Relaxed structures: Fm-3m K2O(111) on F-43m GaAs(110)

5 cells of K2O(111) on 4 of GaAs(110), with [1-21] along [1-10]; the film is strained by +3.0% and +0.9% in the plane and −1.8% along its normal. The learned potential PET-MAD placed the film on the substrate, for up to three pairs of terminations. DFT then relaxed up to 6 Å on each side of the interface, with the rest of the substrate held and the rest of the film rigid, and the same atoms of each slab alone.

The interface (48 As, 48 Ga, 50 K and 25 O atoms), relaxed in r2SCAN+rVV10:
171
Lattice="-7.9899 0 0 -3.9949 -11.2994 0 0 0 56" pbc="T T F"
As -7.998 -10.071 7.165
As -4.003 -10.071 7.165
As -7.998 -4.421 7.165
As -4.003 -4.421 7.165
Ga -9.995 -8.879 7.834
Ga -6 -8.879 7.834
Ga -6 -3.229 7.834
Ga -2.005 -3.229 7.834
Ga -7.991 -11.285 9.319
Ga -3.996 -11.285 9.319
Ga -7.991 -5.635 9.319
Ga -3.996 -5.635 9.319
As -9.99 -7.053 9.419
As -5.995 -7.053 9.419
As -5.995 -1.403 9.419
As -2 -1.403 9.419
As -7.991 -9.912 11.384
As -3.996 -9.912 11.384
Ga -9.988 -8.489 11.416
Ga -5.992 -8.489 11.416
As -7.991 -4.263 11.384
As -3.996 -4.263 11.384
Ga -5.992 -2.839 11.416
Ga -1.998 -2.839 11.416
As -9.987 -7.062 13.398
As -5.992 -7.062 13.398
Ga -7.99 -5.65 13.398
Ga -3.995 -5.65 13.398
As -5.992 -1.412 13.398
As -1.998 -1.412 13.398
Ga -3.995 0 13.398
Ga 0 0 13.398
As -7.99 -9.887 15.395
As -3.995 -9.887 15.395
Ga -9.987 -8.475 15.395
Ga -5.992 -8.475 15.395
As -7.99 -4.237 15.395
As -3.995 -4.237 15.395
Ga -5.992 -2.825 15.395
Ga -1.998 -2.825 15.395
As -9.987 -7.062 17.393
As -5.992 -7.062 17.393
Ga -7.99 -5.65 17.393
Ga -3.995 -5.65 17.393
As -5.992 -1.412 17.393
As -1.998 -1.412 17.393
Ga -3.995 0 17.393
Ga 0 0 17.393
As -7.99 -9.887 19.39
As -3.995 -9.887 19.39
Ga -9.987 -8.475 19.39
Ga -5.992 -8.475 19.39
As -7.99 -4.237 19.39
As -3.995 -4.237 19.39
Ga -5.992 -2.825 19.39
Ga -1.998 -2.825 19.39
As -9.987 -7.062 21.388
As -5.992 -7.062 21.388
Ga -7.99 -5.65 21.388
Ga -3.995 -5.65 21.388
As -5.992 -1.412 21.388
As -1.998 -1.412 21.388
Ga -3.995 0 21.388
Ga 0 0 21.388
As -7.99 -9.887 23.385
As -3.995 -9.887 23.385
Ga -9.987 -8.475 23.385
Ga -5.992 -8.475 23.385
As -7.99 -4.237 23.385
As -3.995 -4.237 23.385
Ga -5.992 -2.825 23.385
Ga -1.998 -2.825 23.385
As -9.992 -7.079 25.402
As -5.996 -7.087 25.415
Ga -7.991 -5.665 25.366
Ga -4.002 -5.665 25.366
As -5.998 -1.435 25.415
As -2 -1.431 25.402
Ga -3.999 -0.019 25.36
Ga -0.004 -0.009 25.373
As -7.991 -9.88 27.357
As -3.995 -9.881 27.382
Ga -9.984 -8.453 27.449
As -7.993 -4.229 27.366
As -3.993 -4.233 27.37
Ga -5.992 -8.448 27.481
Ga -5.989 -2.805 27.474
Ga -1.997 -2.799 27.452
Ga -8.018 -6.054 28.929
Ga -4.008 -6.065 28.934
Ga -4.02 -0.419 28.899
Ga -8.004 -0.404 28.962
As -10.012 -7.256 29.608
As -6.015 -7.214 29.636
As -6.005 -1.593 29.64
As -2.031 -1.584 29.603
K -4.639 -8.811 32.423
K -4.782 -4.211 32.392
K -8.732 -11.102 32.514
K -8.566 -2.102 32.532
K -8.64 -6.632 32.599
O -11.373 -11.097 33.544
O -7.41 -8.858 33.618
O -3.397 -6.58 33.576
O -7.368 -4.326 33.56
O -3.457 -2.056 33.617
K -6.063 -11.102 34.324
K -2.114 -4.312 34.323
K -10.061 -8.846 34.39
K -6.006 -6.583 34.359
K -6.032 -2.058 34.428
K -11.427 -11.094 36.205
K -7.402 -8.844 36.224
K -3.41 -6.57 36.219
K -7.428 -4.335 36.196
K -3.4 -2.054 36.234
O -6.074 -11.101 37.114
O -10.089 -8.841 37.118
O -6.079 -6.574 37.116
O -2.088 -4.324 37.108
O -6.095 -2.054 37.125
K -8.753 -11.099 37.979
K -4.758 -8.839 37.979
K -8.753 -6.579 37.979
K -4.758 -4.319 37.979
K -0.763 -2.059 37.979
K -6.092 -11.099 39.785
K -10.087 -8.839 39.785
K -6.092 -6.579 39.785
K -2.097 -4.319 39.785
K -6.092 -2.059 39.785
O -8.755 -11.099 40.677
O -4.76 -8.839 40.677
O -8.755 -6.58 40.677
O -4.76 -4.32 40.677
O -0.765 -2.06 40.677
K -11.416 -11.099 41.567
K -7.422 -8.839 41.567
K -3.426 -6.579 41.567
K -7.421 -4.319 41.567
K -3.426 -2.059 41.567
K -8.755 -11.099 43.374
K -4.76 -8.839 43.374
K -8.755 -6.579 43.374
K -4.76 -4.319 43.374
K -0.765 -2.059 43.374
O -11.425 -11.101 44.248
O -7.43 -8.841 44.248
O -3.435 -6.581 44.248
O -7.43 -4.322 44.248
O -3.435 -2.062 44.248
K -6.11 -11.1 45.126
K -10.105 -8.84 45.126
K -6.11 -6.58 45.126
K -2.115 -4.32 45.126
K -6.11 -2.06 45.126
K -11.456 -11.097 46.939
K -7.461 -8.837 46.939
K -3.466 -6.577 46.939
K -7.461 -4.317 46.939
K -3.466 -2.058 46.939
O -6.126 -11.1 47.816
O -10.121 -8.84 47.816
O -6.126 -6.58 47.816
O -2.131 -4.32 47.816
O -6.126 -2.06 47.816
K -8.817 -11.099 48.832
K -4.822 -8.839 48.832
K -8.817 -6.579 48.832
K -4.822 -4.319 48.832
K -0.827 -2.059 48.832

The strained slab of Fm-3m K2O(111) alone (50 K and 25 O atoms), relaxed in r2SCAN+rVV10:
75
Lattice="-7.9899 0 0 -3.9949 -11.2994 0 0 0 30.24" pbc="T T F"
K -8.712 -11.093 7.011
K -4.717 -8.833 7.011
K -8.712 -6.573 7.011
K -4.717 -4.314 7.011
K -8.712 -2.054 7.011
O -11.403 -11.092 7.973
O -7.408 -8.832 7.973
O -3.413 -6.572 7.973
O -7.408 -4.312 7.973
O -3.413 -2.052 7.973
K -6.072 -11.092 8.843
K -10.067 -8.832 8.843
K -6.072 -6.572 8.843
K -2.078 -4.312 8.843
K -6.072 -2.053 8.843
K -11.421 -11.09 10.659
K -7.426 -8.83 10.659
K -3.431 -6.57 10.659
K -7.426 -4.31 10.659
K -3.431 -2.05 10.659
O -6.098 -11.089 11.539
O -10.093 -8.829 11.539
O -6.098 -6.569 11.539
O -2.103 -4.309 11.539
O -6.098 -2.049 11.539
K -8.768 -11.088 12.422
K -4.773 -8.828 12.422
K -8.768 -6.568 12.422
K -4.773 -4.308 12.422
K -0.778 -2.048 12.422
K -6.106 -11.088 14.229
K -10.101 -8.828 14.229
K -6.106 -6.568 14.229
K -2.111 -4.308 14.229
K -6.106 -2.048 14.229
O -8.769 -11.088 15.121
O -4.774 -8.829 15.121
O -8.769 -6.569 15.121
O -4.774 -4.309 15.121
O -0.779 -2.049 15.121
K -11.431 -11.088 16.011
K -7.436 -8.828 16.011
K -3.441 -6.568 16.011
K -7.436 -4.308 16.011
K -3.441 -2.048 16.011
K -8.77 -11.088 17.818
K -4.775 -8.828 17.818
K -8.77 -6.568 17.818
K -4.775 -4.308 17.818
K -0.78 -2.048 17.818
O -11.439 -11.09 18.692
O -7.444 -8.83 18.692
O -3.45 -6.57 18.692
O -7.444 -4.311 18.692
O -3.45 -2.051 18.692
K -6.124 -11.089 19.57
K -10.12 -8.829 19.57
K -6.125 -6.569 19.57
K -2.13 -4.309 19.57
K -6.125 -2.049 19.57
K -11.471 -11.086 21.383
K -7.476 -8.826 21.383
K -3.481 -6.566 21.383
K -7.476 -4.306 21.383
K -3.481 -2.046 21.383
O -6.141 -11.089 22.26
O -10.136 -8.829 22.26
O -6.141 -6.569 22.26
O -2.146 -4.309 22.26
O -6.141 -2.049 22.26
K -8.832 -11.088 23.276
K -4.837 -8.828 23.276
K -8.832 -6.568 23.276
K -4.837 -4.308 23.276
K -0.842 -2.048 23.276
